Relaxed point defects in CsZn4Ga3Al2Se9Te3 (P1)

Each is one defect in a periodic cell, named by the atoms that it adds and removes. Nearby atoms may have rearranged, and its site needn't be the most stable one. Unless it was free, the lattice is the bulk crystal's, which may come from another functional.

Cs in place of one Te atom (Al6Cs4Ga9Se27Te8Zn12, charge -2, atomic moments summing to 0.5 μB), loosely relaxed in r2SCAN+rVV10:
66
Lattice="-6.2228 3.6155 -7.6853 -5.4172 4.8501 7.6884 8.8761 12.0902 -7.6797" pbc="T T T"
Ga 1.651 12.603 -11.964
Zn 0.039 17.77 -10.123
Se 2.475 13.808 -9.997
Se -0.891 15.551 -9.442
Al 4.255 12.445 -9.158
Se -1.72 9.044 -8.969
Se 3.463 10.409 -8.255
Ga -2.779 15.948 -8.017
Cs 0.035 11.957 -7.667
Zn -3.464 9.146 -7.288
Te -3.451 13.6 -7.08
Te 5.392 13.625 -7.06
Te -4.625 6.91 -6.633
Te 1.594 15.349 -6.636
Ga -2.447 5.335 -6.06
Te 0.9 8.571 -6.14
Te -1.784 17.311 -5.985
Se -2.593 10.362 -5.341
Se 6.251 10.403 -5.328
Ga -5.409 14.077 -5.316
Ga 3.479 14.167 -5.291
Se -3.786 3.502 -4.805
Se -6.324 11.937 -4.812
Se 2.577 11.996 -4.832
Al 2.673 7.357 -4.686
Al -0.089 15.732 -4.677
Al -6.195 7.291 -4.624
Ga -0.981 8.836 -4.398
Se -7.194 5.185 -4.163
Se -0.964 13.595 -4.2
Se 1.878 5.269 -3.922
Zn -4.45 10.703 -3.764
Zn -2.03 2.359 -3.699
Se -1.87 6.722 -3.72
Zn 4.402 10.838 -3.729
Se -4.56 15.334 -3.436
Se 4.302 15.394 -3.381
Zn -5.344 3.987 -3.071
Zn 0.896 12.416 -3.109
Zn -7.946 12.428 -3.036
Se 3.663 8.612 -2.9
Se -5.423 8.614 -2.809
Se 0.775 17.006 -2.844
Zn -0.063 5.611 -2.517
Se -0.051 10.176 -2.481
Zn -2.698 13.915 -2.492
Se -9.184 10.325 -2.363
Se -0.959 3.414 -1.771
Se -3.655 11.817 -1.786
Al 1.704 8.86 -1.545
Al -7.281 9.321 -1.252
Se -4.505 5.292 -1.174
Se 1.729 13.724 -1.224
Cs -2.163 8.118 -0.701
Ga -6.051 11.809 -0.672
Se 0.896 6.852 -0.595
Se -8.102 7.043 -0.575
Ga -2.785 3.892 -0.303
Zn -6.342 5.664 0.42
Zn -0.063 14.011 0.436
Cs -4.667 9.468 0.895
Te -1.071 11.639 1.041
Te -1.784 5.224 1.758
Se -5.542 6.712 2.475
Ga -3.771 5.424 3.438
Cs -5.37 4.896 7.639

Zn in place of one Se atom (Al6Cs3Ga9Se26Te9Zn13, charge +2), relaxed in r2SCAN+rVV10:
66
Lattice="-6.2228 3.6155 -7.6853 -5.4172 4.8501 7.6884 8.8761 12.0902 -7.6797" pbc="T T T"
Zn 1.016 16.829 -12.453
Ga 1.76 12.622 -11.905
Zn -0.176 17.674 -10.084
Se 2.639 13.804 -9.931
Se -0.872 15.462 -9.436
Al 4.435 12.372 -9.171
Se -1.816 8.859 -8.887
Se 3.547 10.434 -8.21
Ga -0.089 7.462 -8.041
Ga -2.78 15.938 -7.99
Cs -0.033 12.001 -7.727
Zn -3.605 9.171 -7.232
Te -3.453 13.599 -7.068
Te 5.502 13.685 -7.057
Te 1.614 15.307 -6.676
Te -4.663 6.768 -6.632
Te 0.937 8.805 -5.995
Te -1.737 17.304 -5.968
Ga 3.455 14.088 -5.359
Ga -2.704 5.673 -5.343
Se -2.699 10.371 -5.307
Ga -5.36 14.141 -5.281
Se 6.423 10.635 -5.181
Se -3.646 3.481 -4.908
Se -6.333 12.009 -4.821
Se 2.572 11.956 -4.818
Al -6.432 7.039 -4.7
Al 2.69 7.289 -4.705
Al -0.053 15.681 -4.692
Se 1.789 5.147 -4.279
Ga -1.04 8.985 -4.291
Se -0.957 13.567 -4.182
Zn -4.575 10.704 -3.757
Zn 4.34 10.773 -3.696
Se 4.354 15.374 -3.518
Se -1.872 6.877 -3.434
Se -4.548 15.398 -3.364
Zn 0.883 12.395 -3.06
Zn -8.028 12.457 -3.114
Se -5.435 8.405 -2.961
Zn -4.896 3.628 -2.913
Se 3.59 8.554 -2.877
Se 0.901 16.993 -2.922
Zn 0.085 5.575 -2.603
Zn -2.657 13.981 -2.487
Se -9.075 10.234 -2.388
Se -0.155 10.214 -2.347
Se -0.856 3.395 -1.837
Se -3.635 11.824 -1.775
Al -7.298 8.868 -1.547
Al 1.626 8.854 -1.504
Se -4.438 5.293 -1.286
Se 1.822 13.774 -1.254
Se -8.074 6.807 -0.63
Se 0.779 6.824 -0.621
Ga -2.667 3.955 -0.389
Cs -2.657 8.546 -0.083
Zn -6.195 5.544 0.424
Zn 0.099 14.173 0.423
Te -6.201 9.97 0.594
Te -0.936 11.855 1.099
Te -1.709 5.218 1.698
Se -5.346 6.819 2.312
Ga -3.71 5.435 3.353
Zn -7.215 7.146 3.887
Cs -5.287 4.787 7.385

Zn in place of one Se atom (Al6Cs3Ga9Se26Te9Zn13, charge +4), loosely relaxed in r2SCAN+rVV10:
66
Lattice="-6.2228 3.6155 -7.6853 -5.4172 4.8501 7.6884 8.8761 12.0902 -7.6797" pbc="T T T"
Ga 1.304 12.238 -12.416
Zn 0.034 17.578 -10.224
Se -0.905 15.442 -9.483
Se -1.761 8.891 -8.977
Al 4.927 11.942 -8.916
Se 3.407 10.381 -8.273
Ga -0.08 7.494 -8.073
Zn 3.583 14.976 -8.078
Ga -2.83 15.903 -8.111
Cs -0.119 11.983 -7.766
Zn -3.514 9.262 -7.31
Te -3.477 13.582 -7.107
Te 5.469 13.598 -6.972
Te -4.544 6.901 -6.733
Te 1.527 15.337 -6.59
Te 0.912 8.805 -5.986
Te -1.864 17.319 -5.97
Ga -2.626 5.718 -5.467
Ga -5.471 13.998 -5.393
Se -2.679 10.42 -5.334
Se 6.187 10.42 -5.332
Se -3.576 3.514 -4.991
Ga 3.262 14.099 -4.991
Al -6.218 7.335 -4.799
Se -6.369 11.887 -4.835
Se 2.473 11.912 -4.831
Al 2.62 7.228 -4.728
Al -0.348 15.654 -4.627
Se 1.761 5.076 -4.302
Se -7.192 5.188 -4.333
Ga -1.096 8.965 -4.312
Se -1.039 13.488 -4.24
Zn -4.529 10.734 -3.754
Zn 4.274 10.691 -3.716
Zn -5.09 4.48 -3.495
Se -1.895 6.825 -3.457
Se -4.702 15.27 -3.403
Se 4.354 15.388 -3.363
Zn -8.045 12.424 -3.128
Se 0.86 17.036 -3.076
Zn 0.789 12.316 -3.045
Se -5.345 8.482 -2.915
Se 3.53 8.502 -2.909
Zn 0.121 5.613 -2.627
Zn -2.747 13.918 -2.585
Se -9.066 10.195 -2.406
Se -0.213 10.165 -2.362
Se -0.729 3.349 -1.859
Se -3.613 11.82 -1.768
Al -7.28 8.857 -1.551
Al 1.587 8.829 -1.533
Se 1.72 13.759 -1.292
Se -4.541 5.001 -1.206
Se -8.183 6.831 -0.638
Se 0.767 6.816 -0.618
Ga -2.441 3.9 -0.386
Cs -2.7 8.464 -0.165
Cs -11.509 8.469 -0.128
Zn -0.054 13.941 0.403
Zn -6.411 5.741 0.532
Te -6.124 9.976 0.544
Te -1.099 11.665 1.017
Te -1.737 5.311 1.664
Se -5.321 6.847 2.323
Ga -3.738 5.392 3.372
Zn -7.175 7.316 3.856

Zn in place of one Se atom (Al6Cs3Ga9Se26Te9Zn13, charge -2), loosely relaxed in r2SCAN+rVV10:
66
Lattice="-6.2228 3.6155 -7.6853 -5.4172 4.8501 7.6884 8.8761 12.0902 -7.6797" pbc="T T T"
Ga 1.513 12.831 -11.68
Zn 0.037 17.639 -10.236
Zn 2.716 14.014 -9.976
Se -0.865 15.442 -9.52
Se -1.729 8.864 -8.963
Al 4.166 12.398 -9.015
Se 3.492 10.225 -8.273
Ga -2.703 15.928 -8.001
Cs 0.113 12.028 -7.909
Cs -2.728 20.475 -7.688
Zn -3.504 9.184 -7.299
Te -3.433 13.541 -7.128
Te 5.535 13.607 -6.979
Te -4.551 6.864 -6.664
Te 1.667 15.351 -6.681
Te 0.967 8.786 -6.02
Te -1.858 17.257 -5.898
Se 6.156 10.396 -5.477
Ga 3.54 14.133 -5.35
Ga -2.684 5.61 -5.343
Se -2.641 10.383 -5.343
Ga -5.381 14.001 -5.337
Se -6.367 11.868 -4.865
Se 2.552 11.999 -4.881
Al -6.283 7.319 -4.753
Se -3.677 3.566 -4.729
Al 2.702 7.21 -4.74
Al -0.069 15.752 -4.701
Ga -1.011 8.961 -4.323
Se -0.925 13.575 -4.271
Se 1.773 5.096 -4.221
Se -7.135 5.225 -4.233
Zn 4.395 10.802 -3.861
Zn -4.538 10.728 -3.772
Se -1.833 6.873 -3.453
Se -4.588 15.265 -3.52
Se 4.309 15.364 -3.403
Zn -8.011 12.367 -3.118
Zn 0.908 12.422 -3.133
Se 3.582 8.551 -2.968
Zn -5.397 4.033 -2.918
Se -5.354 8.534 -2.914
Se 0.769 16.965 -2.821
Zn -2.682 14.01 -2.627
Zn 0.035 5.48 -2.542
Se -0.118 10.194 -2.401
Se -9.07 10.196 -2.347
Se -3.565 11.811 -1.827
Se -0.92 3.366 -1.741
Al 1.664 8.832 -1.557
Al -7.283 8.833 -1.516
Se 1.795 13.673 -1.258
Se -4.359 5.484 -1.183
Se -8.121 6.833 -0.584
Se 0.825 6.811 -0.64
Ga -5.433 12.303 -0.412
Ga -2.836 3.858 -0.349
Cs -2.667 8.485 -0.116
Zn -6.183 5.631 0.428
Zn -0.02 13.934 0.366
Te -6.137 9.986 0.574
Te -1.03 11.593 1.024
Te -1.792 5.256 1.677
Se -5.428 6.803 2.449
Ga -3.76 5.376 3.397
Zn -7.351 7.088 4.007

Zn in place of one Se atom (Al6Cs3Ga9Se26Te9Zn13, charge -4), loosely relaxed in r2SCAN+rVV10:
66
Lattice="-6.2228 3.6155 -7.6853 -5.4172 4.8501 7.6884 8.8761 12.0902 -7.6797" pbc="T T T"
Ga 1.65 12.902 -11.749
Zn -0.014 17.699 -10.223
Zn 2.658 14.054 -9.913
Se -0.868 15.458 -9.565
Al 4.228 12.42 -9.175
Se -1.689 8.881 -8.994
Se 3.491 10.287 -8.31
Cs 0.165 12.062 -7.962
Ga -2.692 15.852 -8.025
Cs -2.688 20.498 -7.598
Zn -3.454 9.011 -7.273
Te -3.404 13.481 -7.138
Te 5.515 13.676 -7.058
Te 1.653 15.408 -6.68
Te -4.436 6.709 -6.558
Te 0.963 8.786 -6.053
Te -1.801 17.183 -5.986
Se 6.194 10.445 -5.528
Se -2.582 10.347 -5.389
Ga -5.349 14.029 -5.364
Ga 3.548 14.177 -5.397
Ga -2.694 4.879 -5.007
Al -6.24 7.339 -4.858
Se -6.338 11.904 -4.878
Se 2.58 12.032 -4.915
Al 2.699 7.235 -4.782
Al -0.006 15.749 -4.67
Se -7.223 5.31 -4.256
Ga -1.013 8.889 -4.302
Se -0.88 13.566 -4.305
Se 1.771 5.13 -4.237
Se -4.328 2.928 -4.14
Zn 4.433 10.823 -3.913
Zn -4.474 10.73 -3.837
Zn -2.108 2.172 -3.577
Se -4.523 15.319 -3.582
Se 4.28 15.41 -3.432
Se -1.858 6.932 -3.346
Zn -8.012 12.404 -3.139
Zn 0.947 12.421 -3.137
Se -5.354 8.559 -3.007
Se 3.61 8.565 -3.013
Zn -2.631 14.048 -2.676
Se 0.909 16.787 -2.723
Zn -0.007 5.564 -2.57
Zn -5.835 4.23 -2.549
Se -9.065 10.235 -2.375
Se -0.029 10.201 -2.429
Se -3.481 11.865 -1.926
Se -0.951 3.416 -1.769
Al 1.698 8.786 -1.567
Al -7.223 8.911 -1.552
Se 1.831 13.652 -1.254
Se -4.414 5.6 -1.112
Se 0.918 6.754 -0.635
Se -8.136 6.924 -0.6
Ga -5.38 12.275 -0.508
Ga -2.852 3.936 -0.395
Cs -2.629 8.552 -0.186
Zn -0.011 13.999 0.323
Zn -6.24 5.729 0.504
Te -6.079 10.035 0.466
Te -0.995 11.649 1.002
Te -1.819 5.297 1.649
Se -5.535 6.871 2.538
Ga -3.794 5.439 3.374

Zn in place of one Se atom (Al6Cs3Ga9Se26Te9Zn13, charge +1, atomic moments summing to 0.5 μB), loosely relaxed in r2SCAN+rVV10:
66
Lattice="-6.2228 3.6155 -7.6853 -5.4172 4.8501 7.6884 8.8761 12.0902 -7.6797" pbc="T T T"
Zn 1.064 17.035 -12.272
Ga 1.722 12.622 -11.917
Zn -0.133 17.512 -10.179
Se 2.62 13.823 -9.947
Se -0.951 15.381 -9.338
Al 4.416 12.413 -9.134
Se -1.742 8.891 -8.95
Se 3.54 10.445 -8.211
Ga -0.062 7.463 -8.064
Ga -2.832 15.911 -7.955
Cs -0.027 12.028 -7.712
Zn -3.514 9.239 -7.288
Te -3.498 13.582 -7.02
Te 5.506 13.675 -7.001
Te -4.525 6.856 -6.753
Te 1.621 15.316 -6.658
Te 0.944 8.801 -5.998
Te -1.757 17.294 -5.957
Ga -2.669 5.682 -5.398
Se -2.662 10.406 -5.318
Ga -5.398 14.126 -5.254
Ga 3.462 14.118 -5.304
Se 6.374 10.58 -5.19
Se -3.637 3.508 -4.927
Al -6.302 7.068 -4.837
Se -6.345 11.982 -4.813
Se 2.577 11.97 -4.788
Al 2.672 7.263 -4.695
Al -0.046 15.707 -4.682
Se 1.776 5.121 -4.262
Ga -1.037 8.984 -4.302
Se -0.95 13.591 -4.174
Zn -4.559 10.703 -3.764
Zn 4.357 10.772 -3.674
Se -1.859 6.867 -3.461
Se -4.547 15.39 -3.358
Se 4.304 15.379 -3.441
Zn -8.04 12.416 -3.103
Zn -4.938 3.663 -2.954
Se -5.396 8.43 -3.015
Zn 0.885 12.408 -3.048
Se 3.563 8.541 -2.878
Se 0.881 17.023 -2.898
Zn 0.078 5.555 -2.581
Zn -2.649 13.99 -2.478
Se -9.064 10.195 -2.409
Se -0.161 10.21 -2.355
Se -0.884 3.392 -1.83
Se -3.603 11.82 -1.784
Al -7.282 8.812 -1.599
Al 1.621 8.865 -1.494
Se -4.456 5.288 -1.293
Se 1.776 13.758 -1.206
Se -8.105 6.773 -0.692
Se 0.795 6.827 -0.621
Ga -2.706 3.934 -0.373
Cs -2.655 8.521 -0.107
Zn -6.24 5.573 0.399
Te -6.166 9.951 0.54
Zn 0.069 14.158 0.504
Te -0.977 11.808 1.098
Te -1.725 5.238 1.668
Se -5.343 6.806 2.305
Ga -3.725 5.378 3.344
Zn -7.214 7.152 3.873
Cs -5.293 4.819 7.459

Zn in place of one Se atom (Al6Cs3Ga9Se26Te9Zn13, charge +3, atomic moments summing to 0.5 μB), loosely relaxed in r2SCAN+rVV10:
66
Lattice="-6.2228 3.6155 -7.6853 -5.4172 4.8501 7.6884 8.8761 12.0902 -7.6797" pbc="T T T"
Zn 0.005 17.621 -10.192
Se -0.885 15.446 -9.483
Al 4.461 12.337 -9.076
Se -1.754 8.893 -8.961
Zn 3.443 14.648 -8.585
Se 3.42 10.419 -8.291
Ga -0.067 7.494 -8.064
Ga -2.814 15.904 -8.114
Cs -0.082 11.996 -7.752
Zn -3.52 9.246 -7.299
Te -3.496 13.593 -7.102
Te 5.525 13.57 -6.91
Te -4.543 6.884 -6.706
Te 1.643 15.327 -6.6
Te 0.919 8.809 -5.98
Te -1.831 17.288 -5.973
Ga -2.624 5.699 -5.433
Ga -5.475 14.021 -5.382
Se -2.675 10.403 -5.324
Se 6.209 10.415 -5.336
Ga 3.464 14.088 -5.159
Se -3.578 3.512 -4.956
Al -6.23 7.354 -4.781
Se -6.379 11.903 -4.834
Se 2.536 11.941 -4.842
Al 2.637 7.234 -4.724
Al -0.22 15.635 -4.672
Ga -4.082 17.09 -4.741
Se 1.761 5.092 -4.268
Se -7.201 5.214 -4.29
Ga -1.076 8.963 -4.297
Se -1.016 13.498 -4.247
Zn -4.532 10.749 -3.754
Zn 4.298 10.696 -3.722
Zn -5.086 4.497 -3.46
Se -1.893 6.833 -3.44
Se -4.678 15.274 -3.408
Se 4.333 15.389 -3.372
Zn 0.842 12.342 -3.092
Zn -8.044 12.42 -3.108
Se 0.794 17.016 -2.976
Se -5.341 8.501 -2.901
Se 3.546 8.497 -2.9
Zn 0.088 5.572 -2.588
Zn -2.704 13.949 -2.568
Se -9.069 10.209 -2.374
Se -0.187 10.184 -2.365
Se -0.803 3.346 -1.822
Se -3.608 11.835 -1.776
Al 1.597 8.828 -1.535
Al -7.28 8.865 -1.535
Se 1.737 13.746 -1.299
Se -4.604 4.869 -1.147
Se -8.15 6.844 -0.601
Se 0.774 6.815 -0.614
Ga -2.53 3.812 -0.302
Cs -2.683 8.485 -0.149
Zn -0.05 14.023 0.352
Zn -6.371 5.701 0.554
Te -6.126 9.983 0.56
Te -1.078 11.705 1.012
Te -1.753 5.308 1.668
Se -5.332 6.849 2.369
Ga -3.733 5.388 3.396
Zn -7.23 7.192 3.912
Cs -5.341 4.835 7.552

Zn in place of one Se atom (Al6Cs3Ga9Se26Te9Zn13, charge -1, atomic moments summing to 0.5 μB), relaxed in r2SCAN+rVV10:
66
Lattice="-6.2228 3.6155 -7.6853 -5.4172 4.8501 7.6884 8.8761 12.0902 -7.6797" pbc="T T T"
Ga 1.431 12.697 -11.723
Zn 0.024 17.624 -10.211
Zn 2.678 13.983 -10.133
Se -0.892 15.442 -9.498
Al 4.348 12.518 -9.101
Se -1.754 8.852 -8.949
Se 3.477 10.416 -8.346
Ga -0.033 7.462 -8.079
Ga -2.746 15.936 -8.005
Cs 0.045 12.021 -7.868
Cs -2.723 20.468 -7.706
Zn -3.521 9.177 -7.282
Te -3.454 13.554 -7.128
Te 5.536 13.611 -6.966
Te 1.657 15.332 -6.698
Te -4.562 6.844 -6.646
Te 0.969 8.802 -6.017
Te -1.895 17.245 -5.882
Se 6.138 10.378 -5.449
Ga -5.421 14.016 -5.387
Ga -2.67 5.637 -5.338
Se -2.65 10.387 -5.341
Ga 3.516 14.134 -5.329
Se -6.377 11.881 -4.872
Se 2.543 11.998 -4.871
Se -3.63 3.543 -4.764
Al 2.692 7.217 -4.742
Al -6.255 7.252 -4.696
Al -0.086 15.734 -4.725
Ga -1.018 8.971 -4.322
Se -0.946 13.574 -4.263
Se -7.101 5.129 -4.162
Se 1.776 5.097 -4.235
Zn -4.544 10.737 -3.776
Zn 4.366 10.787 -3.832
Se -4.663 15.224 -3.505
Se -1.827 6.875 -3.442
Se 4.321 15.355 -3.398
Zn -8.017 12.372 -3.12
Zn 0.889 12.412 -3.125
Se 3.573 8.539 -2.956
Zn -5.223 4.057 -2.926
Se -5.349 8.53 -2.888
Se 0.848 16.973 -2.888
Zn -2.696 14.027 -2.621
Zn 0.063 5.499 -2.546
Se -0.13 10.192 -2.396
Se -9.071 10.193 -2.342
Se -3.588 11.835 -1.821
Se -0.893 3.373 -1.746
Al 1.651 8.827 -1.555
Al -7.288 8.833 -1.502
Se 1.762 13.694 -1.262
Se -4.337 5.433 -1.146
Se -8.121 6.822 -0.573
Se 0.817 6.811 -0.626
Ga -2.762 3.86 -0.306
Cs -2.657 8.469 -0.1
Zn -0.079 14.006 0.34
Zn -6.196 5.619 0.441
Te -6.142 9.982 0.591
Te -1.06 11.644 0.992
Te -1.742 5.218 1.727
Se -5.375 6.808 2.417
Ga -3.745 5.368 3.406
Zn -7.274 7.115 3.977

Zn in place of one Te atom (Al6Cs3Ga9Se27Te8Zn13, charge +2), relaxed in r2SCAN+rVV10:
66
Lattice="-6.2228 3.6155 -7.6853 -5.4172 4.8501 7.6884 8.8761 12.0902 -7.6797" pbc="T T T"
Ga 1.666 12.564 -12.017
Zn 0.001 17.578 -10.251
Se 2.54 13.755 -10.055
Se -0.881 15.42 -9.491
Al 4.342 12.413 -9.232
Se -1.682 8.867 -9.113
Se 3.51 10.392 -8.319
Ga -2.747 15.917 -8.071
Ga -0.059 7.475 -8.043
Cs 0.076 12.101 -7.855
Zn -3.368 9.648 -7.693
Te -3.465 13.552 -7.12
Te 5.447 13.551 -7.106
Te 1.659 15.317 -6.689
Te 0.971 8.864 -6.05
Te -1.767 17.254 -6.011
Ga -5.398 14.105 -5.375
Ga 3.509 14.089 -5.367
Se -2.872 10.048 -5.308
Se 6.271 10.381 -5.345
Ga -2.891 5.642 -5.219
Zn -3.935 7.881 -5.129
Se 2.577 11.947 -4.867
Se -6.39 11.953 -4.926
Se -3.646 3.463 -4.837
Al 2.693 7.25 -4.758
Al -0.059 15.666 -4.752
Al -6.343 7.132 -4.571
Se -7.126 4.986 -4.255
Se 1.728 5.133 -4.307
Ga -0.902 8.915 -4.281
Se -0.973 13.522 -4.282
Zn 4.393 10.76 -3.795
Zn -4.755 10.827 -3.63
Se -4.571 15.305 -3.463
Se 4.353 15.33 -3.469
Se -1.829 6.87 -3.359
Zn -8.1 12.36 -3.22
Zn 0.912 12.431 -3.147
Zn -5.303 3.827 -3.049
Se 0.848 16.972 -2.953
Se 3.53 8.541 -2.937
Se -5.434 8.532 -2.801
Zn 0.092 5.418 -2.557
Zn -2.647 13.984 -2.58
Se -9.131 10.217 -2.39
Se -0.199 10.24 -2.394
Se -0.819 3.305 -1.77
Se -3.607 11.801 -1.77
Al 1.596 8.894 -1.567
Al -7.441 8.843 -1.448
Se -4.397 5.225 -1.274
Se 1.782 13.708 -1.277
Se 0.729 6.843 -0.657
Se -8.138 6.766 -0.617
Ga -2.727 3.778 -0.385
Cs -2.798 8.443 -0.028
Zn -6.193 5.564 0.378
Zn 0.012 14.05 0.382
Te -6.418 10.093 0.648
Te -1.038 11.7 0.989
Te -1.632 5.107 1.672
Se -5.306 6.783 2.301
Ga -3.704 5.331 3.342
Zn -7.169 7.092 3.905
Cs -5.367 4.82 7.578

Zn in place of one Te atom (Al6Cs3Ga9Se27Te8Zn13, charge +4), loosely relaxed in r2SCAN+rVV10:
66
Lattice="-6.2228 3.6155 -7.6853 -5.4172 4.8501 7.6884 8.8761 12.0902 -7.6797" pbc="T T T"
Ga 1.578 12.666 -11.92
Zn -0.099 17.561 -10.383
Se 2.515 13.825 -9.998
Se -0.862 15.467 -9.488
Al 4.328 12.486 -9.172
Se -1.785 8.826 -8.97
Se 3.522 10.458 -8.289
Ga 0.204 7.932 -8.219
Ga -2.809 15.935 -8.194
Cs 0.026 12.092 -7.77
Zn -3.483 9.275 -7.236
Te -3.401 13.638 -7.117
Te 5.437 13.653 -7.072
Te -4.41 6.797 -6.704
Te 1.667 15.358 -6.672
Te 1.012 8.851 -5.963
Te -1.813 17.17 -5.956
Se 6.293 10.478 -5.351
Ga -5.342 14.175 -5.384
Se -2.605 10.453 -5.327
Ga 3.507 14.122 -5.325
Ga -2.919 5.896 -4.89
Se -6.28 12.012 -4.923
Se 2.599 11.982 -4.853
Al -6.204 7.255 -4.799
Al 2.774 7.254 -4.731
Al 0.028 15.67 -4.674
Se -3.44 3.592 -4.504
Se -7.121 5.147 -4.251
Se 1.783 5.14 -4.315
Ga -0.967 9.099 -4.278
Se -0.908 13.561 -4.263
Zn 4.394 10.758 -3.795
Zn -4.494 10.876 -3.815
Se -4.533 15.356 -3.436
Se 4.326 15.428 -3.434
Se -1.678 6.981 -3.29
Zn -7.963 12.461 -3.262
Zn 0.932 12.411 -3.116
Se -5.258 8.564 -2.969
Zn -5.496 3.931 -2.921
Se 3.634 8.542 -2.917
Se 0.837 17.037 -2.901
Zn -2.56 14.073 -2.582
Zn 0.254 5.519 -2.496
Se -9.039 10.259 -2.386
Se -0.087 10.245 -2.334
Al -7.361 8.725 -1.999
Se -3.512 11.844 -1.801
Se -0.714 3.4 -1.683
Al 1.702 8.859 -1.53
Se -4.337 5.295 -1.285
Se 1.78 13.804 -1.304
Se -7.874 6.807 -0.718
Se 0.859 6.848 -0.572
Ga -2.675 3.849 -0.361
Cs 3.298 16.946 -0.192
Cs -2.728 8.556 -0.045
Zn 0.023 14.096 0.398
Zn -5.958 5.481 0.497
Te -0.984 11.755 0.99
Zn -9.088 7.046 1.303
Te -1.668 5.252 1.649
Se -5.269 6.882 2.341
Ga -3.67 5.382 3.317
Zn -6.961 7.058 4.086

Zn in place of one Te atom (Al6Cs3Ga9Se27Te8Zn13, charge -2), relaxed in r2SCAN+rVV10:
66
Lattice="-6.2228 3.6155 -7.6853 -5.4172 4.8501 7.6884 8.8761 12.0902 -7.6797" pbc="T T T"
Ga 1.639 12.568 -11.992
Zn -0.01 17.606 -10.311
Se 2.484 13.763 -10.029
Se -0.936 15.446 -9.504
Al 4.313 12.444 -9.22
Se -1.637 8.813 -8.901
Se 3.511 10.413 -8.309
Ga -2.773 15.928 -8.04
Cs -0.013 11.972 -7.755
Zn -3.423 9.128 -7.277
Te -3.455 13.6 -7.057
Te 5.435 13.603 -7.124
Te 1.629 15.328 -6.687
Te -4.424 6.795 -6.617
Te -1.775 17.288 -5.991
Te 0.987 8.846 -5.924
Ga 3.505 14.132 -5.354
Se -2.615 10.37 -5.297
Se 6.243 10.387 -5.33
Ga -5.42 14.073 -5.309
Ga -2.383 5.534 -5.25
Se 2.581 11.982 -4.852
Al -6.191 7.212 -4.791
Se -6.344 11.944 -4.81
Se -3.708 3.503 -4.747
Al 2.649 7.261 -4.676
Al -0.037 15.715 -4.724
Se -7.165 5.095 -4.288
Se 1.754 5.127 -4.204
Ga -1.009 8.93 -4.241
Se -0.911 13.581 -4.247
Zn 4.339 10.707 -3.765
Zn -4.509 10.722 -3.732
Se 4.327 15.406 -3.497
Se -4.561 15.318 -3.426
Se -1.898 6.938 -3.227
Zn -5.375 3.908 -3.077
Zn 0.908 12.374 -3.095
Se -5.376 8.49 -2.972
Zn -8.02 12.403 -3.038
Se 3.605 8.503 -2.858
Se 0.839 17.004 -2.914
Zn -2.637 13.955 -2.568
Zn 0.045 5.592 -2.507
Se -9.044 10.163 -2.422
Se -0.103 10.205 -2.314
Se -0.862 3.376 -1.803
Se -3.523 11.85 -1.815
Al 1.657 8.821 -1.48
Al -7.222 8.821 -1.418
Se -4.485 5.254 -1.257
Se 1.769 13.736 -1.255
Se -8.181 6.736 -0.689
Se 0.877 6.803 -0.547
Ga -2.75 3.867 -0.407
Ga -5.429 12.019 -0.221
Cs -11.514 8.491 -0.109
Cs -2.921 8.561 -0.082
Zn -6.278 5.622 0.379
Zn -0.018 14.027 0.405
Zn -6.505 10.051 0.512
Te -1.056 11.694 1.067
Te -1.735 5.193 1.629
Se -5.409 6.886 2.28
Ga -3.733 5.455 3.31
Zn -7.275 7.188 3.903

Zn in place of one Te atom (Al6Cs3Ga9Se27Te8Zn13, charge -4), loosely relaxed in r2SCAN+rVV10:
66
Lattice="-6.2228 3.6155 -7.6853 -5.4172 4.8501 7.6884 8.8761 12.0902 -7.6797" pbc="T T T"
Ga 1.697 12.709 -11.882
Se 0.871 10.747 -10.934
Zn 0.003 17.64 -10.273
Se 2.644 13.951 -9.996
Se -0.886 15.451 -9.479
Se -1.79 8.743 -9.111
Al 4.387 12.579 -9.084
Se 3.596 10.497 -8.222
Ga -2.778 15.867 -8.047
Cs -0.022 12.109 -7.739
Zn -3.503 9.134 -7.365
Te -3.512 13.572 -7.136
Te 5.511 13.866 -7.072
Te -4.554 6.869 -6.586
Te 1.657 15.367 -6.601
Te 0.949 8.78 -6.096
Te -1.792 17.276 -5.983
Ga -2.648 5.649 -5.399
Se -2.696 10.379 -5.382
Se 6.298 10.46 -5.334
Ga 3.579 14.153 -5.306
Se -6.786 11.13 -5.113
Ga -5.485 13.652 -4.895
Se -3.655 3.548 -4.848
Al 2.722 7.199 -4.832
Se 2.581 12 -4.836
Al -6.345 7.34 -4.657
Al -0.05 15.756 -4.679
Ga -1.037 8.969 -4.386
Se 1.837 5.077 -4.296
Se -7.114 5.102 -4.195
Se -0.978 13.638 -4.168
Zn -4.743 10.613 -3.874
Zn 4.401 10.773 -3.786
Se -1.784 6.865 -3.479
Se 4.293 15.349 -3.377
Zn -8.072 12.069 -3.229
Zn -5.247 4.061 -3.052
Zn 0.895 12.432 -3.104
Se 3.558 8.528 -3.018
Se 0.826 17.064 -2.884
Se -5.243 8.448 -2.754
Zn 0.131 5.458 -2.623
Zn -2.723 14.16 -2.499
Se -0.131 10.186 -2.449
Se -9.152 10.104 -2.207
Se -3.671 11.891 -1.991
Se -0.877 3.409 -1.83
Al 1.676 8.849 -1.569
Al -7.277 8.816 -1.529
Se -4.417 5.345 -1.229
Se 1.763 13.714 -1.224
Se 0.852 6.799 -0.707
Se -8.128 6.799 -0.61
Ga -5.483 12.265 -0.468
Ga -2.425 4.399 -0.125
Cs -2.654 8.383 -0.12
Zn -6.171 5.662 0.416
Zn -0.002 13.972 0.487
Te -6.095 9.948 0.577
Te -0.962 11.616 1.036
Zn -1.549 5.267 1.925
Se -5.412 6.81 2.396
Ga -3.528 5.322 3.218
Zn -7.246 7.215 3.902
Cs -5.42 4.875 7.606
